Relaxed structures from a DFT study of these cases:
- Mg on Ir's site in IrAl (Pm-3m)
- Mg on Al's site in IrAl (Pm-3m)

They can include metastable forms and reference structures, such as a clean host or a free molecule. Learned potentials proposed many of the starting structures, and made any amorphous part.

A periodic cell (Al108Ir107Mg), relaxed in r2SCAN:
216
Lattice="8.9818 8.9818 8.9818 -8.9818 8.9818 -8.9818 -8.9818 -8.9818 8.9818" pbc="T T T"
Al -7.456 7.456 -7.456
Ir -8.982 5.977 -5.977
Ir -5.981 5.981 -5.981
Ir -5.977 8.982 -5.977
Al -10.479 4.489 -4.489
Al -7.485 4.489 -4.489
Al -4.491 4.491 -4.491
Al -7.492 7.492 -4.49
Al -4.489 7.485 -4.489
Al -4.489 10.479 -4.489
Ir -11.975 2.993 -2.993
Ir -8.982 2.994 -2.994
Ir -5.989 2.993 -2.993
Ir -3 3 -3
Ir -8.982 5.987 -2.991
Ir -5.989 5.989 -2.993
Ir -2.993 5.989 -2.993
Ir -5.987 8.982 -2.991
Ir -2.994 8.982 -2.994
Ir -2.993 11.975 -2.993
Al -13.471 1.49 -1.49
Al -10.477 1.497 -1.497
Al -7.487 1.497 -1.497
Al -4.492 1.49 -1.49
Al -1.525 1.525 -1.525
Al -10.479 4.491 -1.497
Al -7.485 4.491 -1.497
Al -4.493 4.493 -1.497
Al -1.49 4.492 -1.49
Al -7.485 7.485 -1.495
Al -4.491 7.485 -1.497
Al -1.497 7.487 -1.497
Al -4.491 10.479 -1.497
Al -1.497 10.477 -1.497
Al -1.49 13.471 -1.49
Ir -14.993 0 0
Ir -11.962 0 0
Ir -8.982 0 0
Ir -6.002 0 0
Ir -2.97 0 0
Mg 0 0 0
Ir -11.972 2.994 0
Ir -8.982 2.995 0
Ir -5.991 2.994 0
Ir -3.004 3.004 0
Ir 0 2.97 0
Ir -8.982 5.986 0
Ir -5.988 5.988 0
Ir -2.994 5.991 0
Ir 0 6.002 0
Ir -5.986 8.982 0
Ir -2.995 8.982 0
Ir 0 8.982 0
Ir -2.994 11.972 0
Ir 0 11.962 0
Ir 0 14.993 0
Al -13.471 -1.49 1.49
Al -10.477 -1.497 1.497
Al -7.487 -1.497 1.497
Al -4.492 -1.49 1.49
Al -1.525 -1.525 1.525
Al -13.471 1.49 1.49
Al -10.477 1.497 1.497
Al -7.487 1.497 1.497
Al -4.492 1.49 1.49
Al -1.525 1.525 1.525
Al 1.525 1.525 1.525
Al -10.479 4.491 1.497
Al -7.485 4.491 1.497
Al -4.493 4.493 1.497
Al -1.49 4.492 1.49
Al 1.49 4.492 1.49
Al -7.485 7.485 1.495
Al -4.491 7.485 1.497
Al -1.497 7.487 1.497
Al 1.497 7.487 1.497
Al -4.491 10.479 1.497
Al -1.497 10.477 1.497
Al 1.497 10.477 1.497
Al -1.49 13.471 1.49
Al 1.49 13.471 1.49
Ir -11.975 -2.993 2.993
Ir -8.982 -2.994 2.994
Ir -5.989 -2.993 2.993
Ir -3 -3 3
Ir -11.972 0 2.994
Ir -8.982 0 2.995
Ir -5.991 0 2.994
Ir -3.004 0 3.004
Ir 0 0 2.97
Ir -11.975 2.993 2.993
Ir -8.982 2.994 2.994
Ir -5.989 2.993 2.993
Ir -3 3 3
Ir 0 3.004 3.004
Ir 3 3 3
Ir -8.982 5.987 2.991
Ir -5.989 5.989 2.993
Ir -2.993 5.989 2.993
Ir 0 5.991 2.994
Ir 2.993 5.989 2.993
Ir -5.987 8.982 2.991
Ir -2.994 8.982 2.994
Ir 0 8.982 2.995
Ir 2.994 8.982 2.994
Ir -2.993 11.975 2.993
Ir 0 11.972 2.994
Ir 2.993 11.975 2.993
Al -10.479 -4.489 4.489
Al -7.485 -4.489 4.489
Al -4.491 -4.491 4.491
Al -10.479 -1.497 4.491
Al -7.485 -1.497 4.491
Al -4.493 -1.497 4.493
Al -1.49 -1.49 4.492
Al -10.479 1.497 4.491
Al -7.485 1.497 4.491
Al -4.493 1.497 4.493
Al -1.49 1.49 4.492
Al 1.49 1.49 4.492
Al -10.479 4.489 4.489
Al -7.485 4.489 4.489
Al -4.491 4.491 4.491
Al -1.497 4.493 4.493
Al 1.497 4.493 4.493
Al 4.491 4.491 4.491
Al -7.492 7.492 4.49
Al -4.489 7.485 4.489
Al -1.497 7.485 4.491
Al 1.497 7.485 4.491
Al 4.489 7.485 4.489
Al -4.489 10.479 4.489
Al -1.497 10.479 4.491
Al 1.497 10.479 4.491
Al 4.489 10.479 4.489
Ir -8.982 -5.977 5.977
Ir -5.981 -5.981 5.981
Ir -8.982 -2.991 5.987
Ir -5.989 -2.993 5.989
Ir -2.993 -2.993 5.989
Ir -8.982 0 5.986
Ir -5.988 0 5.988
Ir -2.994 0 5.991
Ir 0 0 6.002
Ir -8.982 2.991 5.987
Ir -5.989 2.993 5.989
Ir -2.993 2.993 5.989
Ir 0 2.994 5.991
Ir 2.993 2.993 5.989
Ir -8.982 5.977 5.977
Ir -5.981 5.981 5.981
Ir -2.993 5.989 5.989
Ir 0 5.988 5.988
Ir 2.993 5.989 5.989
Ir 5.981 5.981 5.981
Ir -5.977 8.982 5.977
Ir -2.991 8.982 5.987
Ir 0 8.982 5.986
Ir 2.991 8.982 5.987
Ir 5.977 8.982 5.977
Al -7.456 -7.456 7.456
Al -7.492 -4.49 7.492
Al -4.489 -4.489 7.485
Al -7.485 -1.495 7.485
Al -4.491 -1.497 7.485
Al -1.497 -1.497 7.487
Al -7.485 1.495 7.485
Al -4.491 1.497 7.485
Al -1.497 1.497 7.487
Al 1.497 1.497 7.487
Al -7.492 4.49 7.492
Al -4.489 4.489 7.485
Al -1.497 4.491 7.485
Al 1.497 4.491 7.485
Al 4.489 4.489 7.485
Al -7.456 7.456 7.456
Al -4.49 7.492 7.492
Al -1.495 7.485 7.485
Al 1.495 7.485 7.485
Al 4.49 7.492 7.492
Al 7.456 7.456 7.456
Ir -5.977 -5.977 8.982
Ir -5.987 -2.991 8.982
Ir -2.994 -2.994 8.982
Ir -5.986 0 8.982
Ir -2.995 0 8.982
Ir 0 0 8.982
Ir -5.987 2.991 8.982
Ir -2.994 2.994 8.982
Ir 0 2.995 8.982
Ir 2.994 2.994 8.982
Ir -5.977 5.977 8.982
Ir -2.991 5.987 8.982
Ir 0 5.986 8.982
Ir 2.991 5.987 8.982
Ir 5.977 5.977 8.982
Al -4.489 -4.489 10.479
Al -4.491 -1.497 10.479
Al -1.497 -1.497 10.477
Al -4.491 1.497 10.479
Al -1.497 1.497 10.477
Al 1.497 1.497 10.477
Al -4.489 4.489 10.479
Al -1.497 4.491 10.479
Al 1.497 4.491 10.479
Al 4.489 4.489 10.479
Ir -2.993 -2.993 11.975
Ir -2.994 0 11.972
Ir 0 0 11.962
Ir -2.993 2.993 11.975
Ir 0 2.994 11.972
Ir 2.993 2.993 11.975
Al -1.49 -1.49 13.471
Al -1.49 1.49 13.471
Al 1.49 1.49 13.471
Ir 0 0 14.993

A periodic cell (Al107Ir108Mg), relaxed in r2SCAN:
216
Lattice="8.9818 8.9818 8.9818 -8.9818 8.9818 -8.9818 -8.9818 -8.9818 8.9818" pbc="T T T"
Al -7.485 7.504 -7.485
Ir -5.962 8.956 -5.962
Al -10.478 4.491 -4.492
Al -7.485 4.49 -4.491
Al -4.492 4.491 -4.492
Al -7.485 7.484 -4.491
Al -4.489 7.483 -4.489
Al -4.491 10.479 -4.491
Ir -11.974 2.994 -2.995
Ir -8.981 2.994 -2.994
Ir -5.988 2.994 -2.994
Ir -2.995 2.994 -2.995
Ir -8.982 5.987 -2.993
Ir -5.988 5.987 -2.993
Ir -2.994 5.988 -2.994
Ir -5.989 8.983 -2.986
Ir -2.993 8.982 -2.993
Ir -2.993 11.976 -2.993
Al -13.472 1.497 -1.497
Al -10.478 1.497 -1.496
Al -7.485 1.497 -1.497
Al -4.491 1.497 -1.496
Al -1.497 1.497 -1.497
Al -10.479 4.49 -1.496
Al -7.485 4.491 -1.497
Al -4.491 4.49 -1.496
Al -1.499 4.493 -1.499
Al -7.485 7.485 -1.496
Al -4.492 7.486 -1.497
Al -1.496 7.485 -1.496
Al -4.491 10.479 -1.496
Al -1.497 10.479 -1.497
Al -1.496 13.473 -1.496
Ir -11.968 0.001 0.001
Ir -8.979 0 0
Ir -5.99 0 0
Ir -3.002 0.001 0.001
Ir -11.968 2.993 0.001
Ir -8.979 2.994 0
Ir -5.99 2.994 0
Ir -3.002 2.993 0.001
Ir -0.026 3.02 -0.026
Ir -8.981 5.988 0
Ir -5.988 5.988 0
Ir -2.995 5.989 0
Ir 0.001 5.995 0.001
Ir -5.988 8.982 0.002
Ir -2.994 8.982 0
Ir 0 8.984 0
Ir -2.994 11.975 0
Ir 0 11.973 0
Ir 0.001 14.962 0.001
Al -13.472 -1.497 1.497
Al -10.478 -1.496 1.497
Al -7.485 -1.497 1.497
Al -4.491 -1.496 1.497
Al -1.497 -1.497 1.497
Al -13.492 1.497 1.497
Al -10.478 1.497 1.497
Al -7.485 1.497 1.497
Al -4.491 1.497 1.497
Al -1.478 1.497 1.497
Mg 1.497 1.497 1.497
Al -10.478 4.49 1.497
Al -7.485 4.491 1.497
Al -4.491 4.49 1.497
Al -1.497 4.491 1.497
Al 1.497 4.472 1.497
Al -7.485 7.485 1.497
Al -4.491 7.485 1.497
Al -1.496 7.485 1.497
Al 1.497 7.485 1.497
Al -4.491 10.479 1.497
Al -1.497 10.479 1.497
Al 1.497 10.479 1.497
Al -1.496 13.472 1.497
Al 1.497 13.472 1.497
Ir -11.974 -2.995 2.994
Ir -8.981 -2.994 2.994
Ir -5.988 -2.994 2.994
Ir -2.995 -2.995 2.994
Ir -11.968 0.001 2.993
Ir -8.979 0 2.994
Ir -5.99 0 2.994
Ir -3.002 0.001 2.993
Ir -0.026 -0.026 3.02
Ir -11.968 2.993 2.993
Ir -8.979 2.994 2.994
Ir -5.99 2.994 2.994
Ir -3.002 2.993 2.993
Ir -0.026 3.02 3.02
Ir 3.02 3.02 3.02
Ir -8.981 5.988 2.994
Ir -5.988 5.988 2.994
Ir -2.995 5.989 2.994
Ir 0.001 5.995 2.993
Ir 2.993 5.995 2.993
Ir -5.988 8.982 2.992
Ir -2.994 8.982 2.994
Ir 0 8.984 2.994
Ir 2.994 8.984 2.994
Ir -2.994 11.975 2.994
Ir 0 11.973 2.994
Ir 2.994 11.973 2.994
Ir 0.001 14.962 2.993
Ir 2.993 14.962 2.993
Al -10.478 -4.492 4.491
Al -7.485 -4.491 4.49
Al -4.492 -4.492 4.491
Al -10.479 -1.496 4.49
Al -7.485 -1.497 4.491
Al -4.491 -1.496 4.49
Al -1.499 -1.499 4.493
Al -10.478 1.497 4.49
Al -7.485 1.497 4.491
Al -4.491 1.497 4.49
Al -1.497 1.497 4.491
Al 1.497 1.497 4.472
Al -10.479 4.49 4.49
Al -7.485 4.491 4.491
Al -4.491 4.49 4.49
Al -1.499 4.493 4.493
Al 1.497 4.491 4.491
Al 4.493 4.493 4.493
Al -7.485 7.485 4.49
Al -4.492 7.486 4.491
Al -1.496 7.485 4.49
Al 1.497 7.485 4.49
Al 4.49 7.485 4.49
Al -4.491 10.479 4.49
Al -1.497 10.479 4.491
Al 1.497 10.479 4.491
Al 4.491 10.479 4.491
Ir -8.982 -2.993 5.987
Ir -5.988 -2.993 5.987
Ir -2.994 -2.994 5.988
Ir -8.981 0 5.988
Ir -5.988 0 5.988
Ir -2.995 0 5.989
Ir 0.001 0.001 5.995
Ir -8.981 2.994 5.988
Ir -5.988 2.994 5.988
Ir -2.995 2.994 5.989
Ir 0.001 2.993 5.995
Ir 2.993 2.993 5.995
Ir -8.982 5.987 5.987
Ir -5.988 5.987 5.987
Ir -2.994 5.988 5.988
Ir 0 5.989 5.989
Ir 2.994 5.989 5.989
Ir 5.988 5.988 5.988
Ir -5.989 8.983 5.98
Ir -2.993 8.982 5.987
Ir 0 8.982 5.988
Ir 2.994 8.982 5.988
Ir 5.987 8.982 5.987
Al -7.485 -7.485 7.504
Al -7.485 -4.491 7.484
Al -4.489 -4.489 7.483
Al -7.485 -1.496 7.485
Al -4.492 -1.497 7.486
Al -1.496 -1.496 7.485
Al -7.485 1.497 7.485
Al -4.491 1.497 7.485
Al -1.496 1.497 7.485
Al 1.497 1.497 7.485
Al -7.485 4.49 7.485
Al -4.492 4.491 7.486
Al -1.496 4.49 7.485
Al 1.497 4.49 7.485
Al 4.49 4.49 7.485
Al -7.485 7.484 7.484
Al -4.489 7.483 7.483
Al -1.497 7.486 7.486
Al 1.497 7.485 7.485
Al 4.491 7.486 7.486
Al 7.483 7.483 7.483
Ir -5.962 -5.962 8.956
Ir -5.989 -2.986 8.983
Ir -2.993 -2.993 8.982
Ir -5.988 0.002 8.982
Ir -2.994 0 8.982
Ir 0 0 8.984
Ir -5.988 2.992 8.982
Ir -2.994 2.994 8.982
Ir 0 2.994 8.984
Ir 2.994 2.994 8.984
Ir -5.989 5.98 8.983
Ir -2.993 5.987 8.982
Ir 0 5.988 8.982
Ir 2.994 5.988 8.982
Ir 5.987 5.987 8.982
Ir -5.962 8.956 8.956
Ir 8.956 8.956 8.956
Al -4.491 -4.491 10.479
Al -4.491 -1.496 10.479
Al -1.497 -1.497 10.479
Al -4.491 1.497 10.479
Al -1.497 1.497 10.479
Al 1.497 1.497 10.479
Al -4.491 4.49 10.479
Al -1.497 4.491 10.479
Al 1.497 4.491 10.479
Al 4.491 4.491 10.479
Ir -2.993 -2.993 11.976
Ir -2.994 0 11.975
Ir 0 0 11.973
Ir -2.994 2.994 11.975
Ir 0 2.994 11.973
Ir 2.994 2.994 11.973
Al -1.496 -1.496 13.473
Al -1.496 1.497 13.472
Al 1.497 1.497 13.472
Ir 0.001 0.001 14.962
Ir 0.001 2.993 14.962
Ir 2.993 2.993 14.962
